Relaxed surfaces of CsNb3O8 (Pnma)

Miller indices refer to the conventional cell with roughly a = 10.5 Å, b = 3.8 Å, c = 19.7 Å. A slab's termination, or an adsorbate's site, needn't be the most stable one. Unless it was free, the lattice is the bulk crystal's, which may come from another functional.

A (001) slab (4 Cs, 12 Nb and 32 O atoms), relaxed in r2SCAN:
48
Lattice="3.8256 0 0 0 10.5537 0 0 0 36.6958" pbc="T T F"
Cs 2.869 6.426 8.627
O 0.956 8.584 9.404
O 0.956 4.906 10.159
Nb 0.956 8.912 11.128
O 0.956 0.416 11.177
O 2.869 9.049 11.75
O 0.956 7.108 11.774
Nb 0.956 5.172 11.903
O 0.956 3.081 12.308
O 2.869 5.132 12.421
Nb 0.956 1.358 12.751
O 2.869 0.965 13.23
O 0.956 9.559 13.481
Nb 2.869 9.19 13.946
O 0.956 5.434 14.265
O 2.869 7.476 14.412
Nb 2.869 5.381 14.821
O 0.956 1.467 14.946
O 2.869 3.441 14.887
Nb 2.869 1.671 15.545
O 2.869 10.1 15.557
O 2.869 5.624 16.548
O 2.869 1.899 17.276
Cs 0.956 9.559 18.182
Cs 0.956 4.282 18.513
O 2.869 7.176 19.419
O 2.869 0.348 20.148
O 2.869 4.824 21.139
Nb 2.869 6.948 21.151
O 0.956 6.744 21.75
O 2.869 8.717 21.809
Nb 2.869 0.105 21.875
O 2.869 2.199 22.284
O 0.956 0.157 22.431
Nb 2.869 3.914 22.749
O 0.956 4.282 23.215
O 2.869 6.242 23.466
Nb 0.956 6.635 23.945
O 2.869 10.409 24.275
O 0.956 8.358 24.388
Nb 0.956 10.449 24.793
O 0.956 1.831 24.921
O 2.869 3.773 24.946
O 0.956 5.693 25.519
Nb 0.956 3.635 25.568
O 0.956 10.183 26.537
O 0.956 3.307 27.292
Cs 2.869 1.149 28.069

A (001) slab with OH added as an adsorbate (8 Cs, 1 H, 24 Nb and 65 O atoms, net moment 1 μB), relaxed in r2SCAN with the first 48 atoms held:
98
Lattice="7.6512 0 0 0 10.5537 0 0 0 36.6958" pbc="T T F"
Cs 2.869 6.426 7.377
Cs 6.695 6.426 7.377
O 0.956 8.584 8.154
O 4.782 8.584 8.154
O 0.956 4.906 8.909
O 4.782 4.906 8.909
O 0.956 0.416 9.927
O 4.782 0.416 9.927
Nb 0.956 8.912 9.878
Nb 4.782 8.912 9.878
O 0.956 7.108 10.524
O 4.782 7.108 10.524
O 2.869 9.049 10.5
O 6.695 9.049 10.5
Nb 0.956 5.172 10.653
Nb 4.782 5.172 10.653
O 0.956 3.081 11.058
O 4.782 3.081 11.058
O 2.869 5.132 11.171
O 6.695 5.132 11.171
Nb 0.956 1.358 11.501
Nb 4.782 1.358 11.501
O 2.869 0.965 11.98
O 6.695 0.965 11.98
O 0.956 9.559 12.231
O 4.782 9.559 12.231
Nb 2.869 9.19 12.696
Nb 6.695 9.19 12.696
O 0.956 5.434 13.015
O 4.782 5.434 13.015
O 2.869 7.476 13.162
O 6.695 7.476 13.162
O 2.869 3.441 13.637
O 6.695 3.441 13.637
Nb 2.869 5.381 13.571
Nb 6.695 5.381 13.571
O 0.956 1.467 13.696
O 4.782 1.467 13.696
Nb 2.869 1.671 14.295
Nb 6.695 1.671 14.295
O 2.869 10.1 14.307
O 6.695 10.1 14.307
O 2.869 5.624 15.298
O 6.695 5.624 15.298
O 2.869 1.899 16.026
O 6.695 1.899 16.026
Cs 0.956 9.559 16.932
Cs 4.782 9.559 16.932
Cs 0.956 4.272 17.265
Cs 4.782 4.285 17.264
O 2.871 7.184 18.164
O 6.692 7.184 18.164
O 2.853 0.368 18.893
O 6.71 0.368 18.893
O 2.867 4.839 19.888
O 6.696 4.839 19.888
Nb 2.87 6.959 19.896
Nb 6.694 6.959 19.896
O 0.956 6.763 20.496
O 4.782 6.763 20.496
O 2.867 8.734 20.547
O 6.696 8.734 20.547
Nb 2.872 0.118 20.619
Nb 6.692 0.118 20.619
O 2.862 2.213 21.031
O 6.701 2.213 21.031
O 0.956 0.165 21.204
O 4.782 0.175 21.157
Nb 2.868 3.927 21.5
Nb 6.695 3.927 21.5
O 0.956 4.303 21.961
O 4.782 4.299 21.956
O 2.869 6.262 22.212
O 6.695 6.262 22.212
Nb 0.956 6.656 22.689
Nb 4.782 6.654 22.693
O 2.87 10.424 23.01
O 6.693 10.424 23.01
O 0.956 8.376 23.134
O 4.782 8.376 23.135
Nb 0.956 10.492 23.506
Nb 4.782 10.472 23.544
O 4.782 1.852 23.644
O 0.956 1.849 23.656
O 2.866 3.79 23.691
O 6.698 3.79 23.691
Nb 4.782 3.647 24.317
Nb 0.956 3.664 24.321
O 0.956 5.716 24.272
O 4.782 5.708 24.264
O 0.957 10.192 25.262
O 4.782 10.213 25.281
O 0.956 3.323 26.037
O 4.782 3.32 26.034
H 0.957 8.589 26.783
Cs 2.867 1.136 26.913
Cs 6.696 1.136 26.913
O 0.956 9.345 27.389

A (001) slab with OH added as an adsorbate (8 Cs, 1 H, 24 Nb and 65 O atoms, net moment 1 μB), relaxed in r2SCAN with the first 48 atoms held:
98
Lattice="7.6512 0 0 0 10.5537 0 0 0 36.6958" pbc="T T F"
Cs 2.869 6.426 7.377
Cs 6.695 6.426 7.377
O 0.956 8.584 8.154
O 4.782 8.584 8.154
O 0.956 4.906 8.909
O 4.782 4.906 8.909
O 0.956 0.416 9.927
O 4.782 0.416 9.927
Nb 0.956 8.912 9.878
Nb 4.782 8.912 9.878
O 0.956 7.108 10.524
O 4.782 7.108 10.524
O 2.869 9.049 10.5
O 6.695 9.049 10.5
Nb 0.956 5.172 10.653
Nb 4.782 5.172 10.653
O 0.956 3.081 11.058
O 4.782 3.081 11.058
O 2.869 5.132 11.171
O 6.695 5.132 11.171
Nb 0.956 1.358 11.501
Nb 4.782 1.358 11.501
O 2.869 0.965 11.98
O 6.695 0.965 11.98
O 0.956 9.559 12.231
O 4.782 9.559 12.231
Nb 2.869 9.19 12.696
Nb 6.695 9.19 12.696
O 0.956 5.434 13.015
O 4.782 5.434 13.015
O 2.869 7.476 13.162
O 6.695 7.476 13.162
O 2.869 3.441 13.637
O 6.695 3.441 13.637
Nb 2.869 5.381 13.571
Nb 6.695 5.381 13.571
O 0.956 1.467 13.696
O 4.782 1.467 13.696
Nb 2.869 1.671 14.295
Nb 6.695 1.671 14.295
O 2.869 10.1 14.307
O 6.695 10.1 14.307
O 2.869 5.624 15.298
O 6.695 5.624 15.298
O 2.869 1.899 16.026
O 6.695 1.899 16.026
Cs 0.956 9.559 16.932
Cs 4.782 9.559 16.932
Cs 0.959 4.276 17.266
Cs 4.782 4.301 17.269
O 2.88 7.186 18.17
O 6.703 7.211 18.171
O 2.869 0.341 18.909
O 6.713 0.339 18.908
O 2.83 4.848 19.908
O 6.737 4.853 19.885
Nb 2.877 6.947 19.9
Nb 6.703 6.963 19.901
O 0.962 6.76 20.507
O 4.79 6.759 20.491
Nb 2.874 0.101 20.636
Nb 6.709 0.11 20.636
O 2.86 8.721 20.577
O 6.716 8.727 20.588
O 2.873 2.197 21.03
O 6.697 2.206 21.017
O 0.964 0.189 21.218
O 4.791 0.151 21.196
Nb 2.871 3.905 21.52
Nb 6.687 3.919 21.493
O 4.784 4.308 21.913
O 0.95 4.254 22.053
O 2.875 6.272 22.218
O 6.704 6.262 22.214
Nb 4.79 6.648 22.694
Nb 0.964 6.667 22.68
O 2.865 10.434 23.046
O 0.961 8.392 23.114
O 4.802 8.373 23.135
O 6.723 10.46 23.056
Nb 4.788 10.47 23.543
O 4.788 1.832 23.65
O 2.896 3.786 23.623
O 6.663 3.789 23.614
Nb 0.966 10.443 23.579
O 1.014 1.86 23.934
Nb 4.762 3.64 24.321
Nb 0.906 3.7 24.342
O 0.98 5.747 24.269
O 4.789 5.701 24.265
O 0.966 10.083 25.302
O 4.776 10.182 25.286
O 4.788 3.258 26.027
O 7.57 3.592 25.963
O 2.03 3.778 26.09
H 1.894 4.64 26.497
Cs 2.857 1.099 26.804
Cs 6.675 1.037 26.861

A (001) slab with OH added as an adsorbate (8 Cs, 1 H, 24 Nb and 65 O atoms, net moment 1 μB), relaxed in r2SCAN with the first 48 atoms held:
98
Lattice="7.6512 0 0 0 10.5537 0 0 0 36.6958" pbc="T T F"
Cs 2.869 6.426 7.377
Cs 6.695 6.426 7.377
O 0.956 8.584 8.154
O 4.782 8.584 8.154
O 0.956 4.906 8.909
O 4.782 4.906 8.909
O 0.956 0.416 9.927
O 4.782 0.416 9.927
Nb 0.956 8.912 9.878
Nb 4.782 8.912 9.878
O 0.956 7.108 10.524
O 4.782 7.108 10.524
O 2.869 9.049 10.5
O 6.695 9.049 10.5
Nb 0.956 5.172 10.653
Nb 4.782 5.172 10.653
O 0.956 3.081 11.058
O 4.782 3.081 11.058
O 2.869 5.132 11.171
O 6.695 5.132 11.171
Nb 0.956 1.358 11.501
Nb 4.782 1.358 11.501
O 2.869 0.965 11.98
O 6.695 0.965 11.98
O 0.956 9.559 12.231
O 4.782 9.559 12.231
Nb 2.869 9.19 12.696
Nb 6.695 9.19 12.696
O 0.956 5.434 13.015
O 4.782 5.434 13.015
O 2.869 7.476 13.162
O 6.695 7.476 13.162
O 2.869 3.441 13.637
O 6.695 3.441 13.637
Nb 2.869 5.381 13.571
Nb 6.695 5.381 13.571
O 0.956 1.467 13.696
O 4.782 1.467 13.696
Nb 2.869 1.671 14.295
Nb 6.695 1.671 14.295
O 2.869 10.1 14.307
O 6.695 10.1 14.307
O 2.869 5.624 15.298
O 6.695 5.624 15.298
O 2.869 1.899 16.026
O 6.695 1.899 16.026
Cs 0.956 9.559 16.932
Cs 4.782 9.559 16.932
Cs 0.947 4.32 17.277
Cs 4.79 4.308 17.278
O 2.865 7.188 18.219
O 6.706 7.211 18.298
O 2.867 0.311 18.87
O 6.691 0.447 18.861
O 2.865 4.791 19.81
O 6.695 4.891 19.905
Nb 2.87 6.959 19.954
Nb 6.697 7.044 20.042
Nb 2.866 0.133 20.603
Nb 6.692 0.237 20.587
O 0.967 6.811 20.63
O 4.772 6.811 20.615
O 2.867 8.729 20.619
O 6.693 8.841 20.572
O 2.864 2.188 21.02
O 6.695 2.28 21.029
O 0.95 0.194 21.173
O 4.782 0.196 21.173
Nb 2.867 3.935 21.443
Nb 6.694 4.014 21.51
O 0.969 4.262 21.994
O 4.767 4.254 21.991
O 2.875 6.052 22.066
O 6.687 6.248 22.282
Nb 1.08 6.728 22.802
Nb 4.677 6.724 22.794
O 2.865 10.367 22.985
O 6.691 0.077 23.103
O 0.62 8.462 23.079
O 5.112 8.463 23.077
Nb 0.985 10.427 23.531
Nb 4.744 10.426 23.533
O 0.954 1.812 23.672
O 4.778 1.81 23.675
O 2.866 3.724 23.748
O 6.692 3.666 23.729
O 2.863 7.404 23.843
Nb 0.95 3.673 24.338
Nb 4.782 3.671 24.338
O 0.828 5.655 24.305
O 4.901 5.654 24.304
H 2.854 8.113 24.494
O 1.09 10.133 25.273
O 4.642 10.132 25.274
O 0.945 3.303 26.056
O 4.787 3.302 26.056
Cs 6.692 1.089 26.684
Cs 2.866 1.228 26.884

A (001) slab with OH added as an adsorbate (8 Cs, 1 H, 24 Nb and 65 O atoms, net moment 1 μB), relaxed in r2SCAN with the first 48 atoms held:
98
Lattice="7.6512 0 0 0 10.5537 0 0 0 36.6958" pbc="T T F"
Cs 2.869 6.426 7.377
Cs 6.695 6.426 7.377
O 0.956 8.584 8.154
O 4.782 8.584 8.154
O 0.956 4.906 8.909
O 4.782 4.906 8.909
O 0.956 0.416 9.927
O 4.782 0.416 9.927
Nb 0.956 8.912 9.878
Nb 4.782 8.912 9.878
O 0.956 7.108 10.524
O 4.782 7.108 10.524
O 2.869 9.049 10.5
O 6.695 9.049 10.5
Nb 0.956 5.172 10.653
Nb 4.782 5.172 10.653
O 0.956 3.081 11.058
O 4.782 3.081 11.058
O 2.869 5.132 11.171
O 6.695 5.132 11.171
Nb 0.956 1.358 11.501
Nb 4.782 1.358 11.501
O 2.869 0.965 11.98
O 6.695 0.965 11.98
O 0.956 9.559 12.231
O 4.782 9.559 12.231
Nb 2.869 9.19 12.696
Nb 6.695 9.19 12.696
O 0.956 5.434 13.015
O 4.782 5.434 13.015
O 2.869 7.476 13.162
O 6.695 7.476 13.162
O 2.869 3.441 13.637
O 6.695 3.441 13.637
Nb 2.869 5.381 13.571
Nb 6.695 5.381 13.571
O 0.956 1.467 13.696
O 4.782 1.467 13.696
Nb 2.869 1.671 14.295
Nb 6.695 1.671 14.295
O 2.869 10.1 14.307
O 6.695 10.1 14.307
O 2.869 5.624 15.298
O 6.695 5.624 15.298
O 2.869 1.899 16.026
O 6.695 1.899 16.026
Cs 0.956 9.559 16.932
Cs 4.782 9.559 16.932
Cs 0.953 4.29 17.287
Cs 4.79 4.281 17.287
O 6.71 7.172 18.199
O 2.872 7.299 18.207
O 2.852 0.259 18.869
O 6.707 0.399 18.895
O 2.887 4.93 19.888
Nb 2.876 6.993 19.926
Nb 6.708 6.964 19.933
O 6.712 4.882 19.98
O 4.791 6.819 20.543
Nb 2.863 0.118 20.606
Nb 6.7 0.145 20.616
O 0.97 6.802 20.551
O 6.718 8.764 20.57
O 2.865 8.746 20.673
O 2.899 2.233 20.843
O 6.69 2.228 21.064
O 0.96 0.208 21.211
O 4.784 0.167 21.177
Nb 2.883 3.898 21.465
Nb 6.711 3.927 21.597
O 0.992 4.307 21.98
O 4.785 4.393 21.969
O 2.882 6.281 22.285
O 6.703 6.316 22.26
Nb 4.79 6.644 22.702
Nb 0.968 6.698 22.717
O 2.887 0.006 23.029
O 6.673 10.517 23.075
O 0.963 8.421 23.156
O 4.779 8.393 23.163
O 4.818 1.933 23.512
O 2.938 3.462 23.469
Nb 4.768 10.391 23.508
Nb 0.96 0.008 23.57
O 6.679 3.814 23.718
O 0.931 1.887 23.777
O 0.911 5.73 24.291
O 4.837 5.758 24.323
Nb 4.724 3.759 24.444
Nb 1.04 3.716 24.494
O 1.027 10.19 25.295
O 4.729 10.302 25.267
O 2.862 4.259 25.565
O 5.136 3.101 26.017
O 0.543 3.264 26.109
H 2.824 4.715 26.409
Cs 2.855 1.328 26.806
Cs 6.719 0.906 26.948

A (001) slab with OH added as an adsorbate (8 Cs, 1 H, 24 Nb and 65 O atoms, net moment 1 μB), relaxed in r2SCAN with the first 48 atoms held:
98
Lattice="7.6512 0 0 0 10.5537 0 0 0 36.6958" pbc="T T F"
Cs 2.869 6.426 7.377
Cs 6.695 6.426 7.377
O 0.956 8.584 8.154
O 4.782 8.584 8.154
O 0.956 4.906 8.909
O 4.782 4.906 8.909
O 0.956 0.416 9.927
O 4.782 0.416 9.927
Nb 0.956 8.912 9.878
Nb 4.782 8.912 9.878
O 0.956 7.108 10.524
O 4.782 7.108 10.524
O 2.869 9.049 10.5
O 6.695 9.049 10.5
Nb 0.956 5.172 10.653
Nb 4.782 5.172 10.653
O 0.956 3.081 11.058
O 4.782 3.081 11.058
O 2.869 5.132 11.171
O 6.695 5.132 11.171
Nb 0.956 1.358 11.501
Nb 4.782 1.358 11.501
O 2.869 0.965 11.98
O 6.695 0.965 11.98
O 0.956 9.559 12.231
O 4.782 9.559 12.231
Nb 2.869 9.19 12.696
Nb 6.695 9.19 12.696
O 0.956 5.434 13.015
O 4.782 5.434 13.015
O 2.869 7.476 13.162
O 6.695 7.476 13.162
O 2.869 3.441 13.637
O 6.695 3.441 13.637
Nb 2.869 5.381 13.571
Nb 6.695 5.381 13.571
O 0.956 1.467 13.696
O 4.782 1.467 13.696
Nb 2.869 1.671 14.295
Nb 6.695 1.671 14.295
O 2.869 10.1 14.307
O 6.695 10.1 14.307
O 2.869 5.624 15.298
O 6.695 5.624 15.298
O 2.869 1.899 16.026
O 6.695 1.899 16.026
Cs 0.956 9.559 16.932
Cs 4.782 9.559 16.932
Cs 0.95 4.306 17.267
Cs 4.776 4.281 17.276
O 2.744 7.147 18.214
O 6.676 7.117 18.196
O 2.905 0.368 18.88
O 6.711 0.367 18.881
O 2.832 4.819 19.911
O 6.697 4.79 19.898
Nb 6.655 6.937 19.934
Nb 2.797 6.951 19.949
O 4.738 6.721 20.513
O 2.891 8.734 20.546
O 6.665 8.723 20.528
Nb 2.895 0.122 20.607
Nb 6.714 0.115 20.605
O 0.911 6.753 20.6
O 2.852 2.204 21.033
O 0.973 0.148 21.148
O 6.711 2.189 21.068
O 4.803 0.171 21.17
Nb 2.846 3.916 21.516
Nb 6.687 3.913 21.514
O 0.939 4.283 22.022
O 4.769 4.256 21.985
O 6.638 6.201 22.182
O 2.824 6.196 22.256
Nb 4.7 6.601 22.692
Nb 0.839 6.64 22.805
O 1.159 8.38 22.964
O 6.725 10.313 23.004
O 2.909 10.476 23.004
O 4.737 8.33 23.114
Nb 0.984 10.383 23.499
Nb 4.808 10.416 23.521
O 0.92 1.778 23.625
O 4.92 1.801 23.682
O 2.891 3.658 23.716
O 6.724 3.831 23.761
Nb 0.963 3.521 24.335
Nb 4.788 3.585 24.34
O 4.806 5.663 24.288
O 1.282 5.584 24.357
O 7.357 6.973 24.589
H 6.656 6.307 24.724
O 0.997 10.119 25.241
O 4.775 10.133 25.262
O 0.947 3.16 26.056
O 4.774 3.249 26.062
Cs 2.882 1.049 26.85
Cs 6.697 1.02 26.805

A (001) slab (8 Cs, 24 Nb and 64 O atoms), relaxed in HSE06+D4 with the first 48 atoms held:
96
Lattice="7.6512 0 0 0 10.5537 0 0 0 36.6958" pbc="T T F"
Cs 2.869 6.426 7.377
Cs 6.695 6.426 7.377
O 0.956 8.584 8.154
O 4.782 8.584 8.154
O 0.956 4.906 8.909
O 4.782 4.906 8.909
O 0.956 0.416 9.927
O 4.782 0.416 9.927
Nb 0.956 8.912 9.878
Nb 4.782 8.912 9.878
O 0.956 7.108 10.524
O 4.782 7.108 10.524
O 2.869 9.049 10.5
O 6.695 9.049 10.5
Nb 0.956 5.172 10.653
Nb 4.782 5.172 10.653
O 0.956 3.081 11.058
O 4.782 3.081 11.058
O 2.869 5.132 11.171
O 6.695 5.132 11.171
Nb 0.956 1.358 11.501
Nb 4.782 1.358 11.501
O 2.869 0.965 11.98
O 6.695 0.965 11.98
O 0.956 9.559 12.231
O 4.782 9.559 12.231
Nb 2.869 9.19 12.696
Nb 6.695 9.19 12.696
O 0.956 5.434 13.015
O 4.782 5.434 13.015
O 2.869 7.476 13.162
O 6.695 7.476 13.162
O 2.869 3.441 13.637
O 6.695 3.441 13.637
Nb 2.869 5.381 13.571
Nb 6.695 5.381 13.571
O 0.956 1.467 13.696
O 4.782 1.467 13.696
Nb 2.869 1.671 14.295
Nb 6.695 1.671 14.295
O 2.869 10.1 14.307
O 6.695 10.1 14.307
O 2.869 5.624 15.298
O 6.695 5.624 15.298
O 2.869 1.899 16.026
O 6.695 1.899 16.026
Cs 0.956 9.559 16.932
Cs 4.782 9.559 16.932
Cs 0.956 4.27 17.256
Cs 4.782 4.27 17.256
O 2.869 7.253 18.167
O 6.695 7.253 18.167
O 2.869 0.377 18.862
O 6.695 0.377 18.862
O 2.869 4.905 19.846
O 6.695 4.905 19.846
Nb 2.869 7.02 19.882
Nb 6.695 7.02 19.882
O 0.956 6.818 20.47
O 4.782 6.818 20.47
O 2.869 8.782 20.525
O 6.695 8.782 20.525
Nb 2.869 0.162 20.575
Nb 6.695 0.162 20.575
O 2.869 2.267 20.936
O 6.695 2.267 20.936
O 0.956 0.213 21.115
O 4.782 0.213 21.115
Nb 2.869 3.963 21.422
Nb 6.695 3.963 21.422
O 0.956 4.323 21.874
O 4.782 4.323 21.874
O 2.869 6.308 22.158
O 6.695 6.308 22.158
Nb 0.956 6.693 22.63
Nb 4.782 6.693 22.63
O 2.869 10.459 22.945
O 6.695 10.459 22.945
O 0.956 8.399 23.088
O 4.782 8.399 23.088
Nb 0.956 10.504 23.444
Nb 4.782 10.504 23.444
O 0.956 1.878 23.536
O 4.782 1.878 23.536
O 2.869 3.808 23.581
O 6.695 3.808 23.581
Nb 0.956 3.665 24.188
Nb 4.782 3.665 24.188
O 0.956 5.716 24.167
O 4.782 5.716 24.167
O 0.956 10.277 25.179
O 4.782 10.277 25.179
O 0.956 3.325 25.896
O 4.782 3.325 25.896
Cs 2.869 1.199 26.728
Cs 6.695 1.199 26.728

A (001) slab with OH added as an adsorbate (8 Cs, 1 H, 24 Nb and 65 O atoms, net moment 1 μB), relaxed in HSE06+D4 with the first 48 atoms held:
98
Lattice="7.6512 0 0 0 10.5537 0 0 0 36.6958" pbc="T T F"
Cs 2.869 6.426 7.377
Cs 6.695 6.426 7.377
O 0.956 8.584 8.154
O 4.782 8.584 8.154
O 0.956 4.906 8.909
O 4.782 4.906 8.909
O 0.956 0.416 9.927
O 4.782 0.416 9.927
Nb 0.956 8.912 9.878
Nb 4.782 8.912 9.878
O 0.956 7.108 10.524
O 4.782 7.108 10.524
O 2.869 9.049 10.5
O 6.695 9.049 10.5
Nb 0.956 5.172 10.653
Nb 4.782 5.172 10.653
O 0.956 3.081 11.058
O 4.782 3.081 11.058
O 2.869 5.132 11.171
O 6.695 5.132 11.171
Nb 0.956 1.358 11.501
Nb 4.782 1.358 11.501
O 2.869 0.965 11.98
O 6.695 0.965 11.98
O 0.956 9.559 12.231
O 4.782 9.559 12.231
Nb 2.869 9.19 12.696
Nb 6.695 9.19 12.696
O 0.956 5.434 13.015
O 4.782 5.434 13.015
O 2.869 7.476 13.162
O 6.695 7.476 13.162
O 2.869 3.441 13.637
O 6.695 3.441 13.637
Nb 2.869 5.381 13.571
Nb 6.695 5.381 13.571
O 0.956 1.467 13.696
O 4.782 1.467 13.696
Nb 2.869 1.671 14.295
Nb 6.695 1.671 14.295
O 2.869 10.1 14.307
O 6.695 10.1 14.307
O 2.869 5.624 15.298
O 6.695 5.624 15.298
O 2.869 1.899 16.026
O 6.695 1.899 16.026
Cs 0.956 9.559 16.932
Cs 4.782 9.559 16.932
Cs 0.956 4.249 17.261
Cs 4.782 4.293 17.258
O 2.873 7.228 18.176
O 6.69 7.228 18.176
O 2.857 0.369 18.872
O 6.707 0.369 18.872
O 2.866 4.887 19.862
O 6.698 4.887 19.862
Nb 2.87 7 19.893
Nb 6.694 7 19.893
O 0.956 6.805 20.482
O 4.782 6.802 20.482
O 2.869 8.767 20.527
O 6.694 8.767 20.527
Nb 2.872 0.143 20.584
Nb 6.692 0.143 20.584
O 2.864 2.249 20.953
O 6.7 2.249 20.953
O 0.956 0.188 21.145
O 4.782 0.197 21.11
Nb 2.868 3.944 21.439
Nb 6.695 3.944 21.439
O 0.956 4.311 21.891
O 4.782 4.306 21.886
O 2.869 6.296 22.171
O 6.695 6.296 22.171
Nb 0.956 6.681 22.64
Nb 4.782 6.678 22.644
O 2.87 10.444 22.945
O 6.694 10.444 22.945
O 0.956 8.383 23.1
O 4.782 8.384 23.1
Nb 0.956 10.516 23.427
O 0.956 1.864 23.547
O 4.782 1.864 23.539
Nb 4.782 10.493 23.458
O 2.865 3.793 23.597
O 6.698 3.793 23.597
Nb 4.782 3.647 24.207
Nb 0.956 3.666 24.212
O 0.956 5.707 24.189
O 4.782 5.699 24.181
O 0.957 10.244 25.171
O 4.782 10.265 25.186
O 0.956 3.313 25.911
O 4.782 3.309 25.909
H 0.957 8.602 26.631
Cs 2.87 1.154 26.821
Cs 6.694 1.154 26.82
O 0.956 9.293 27.312
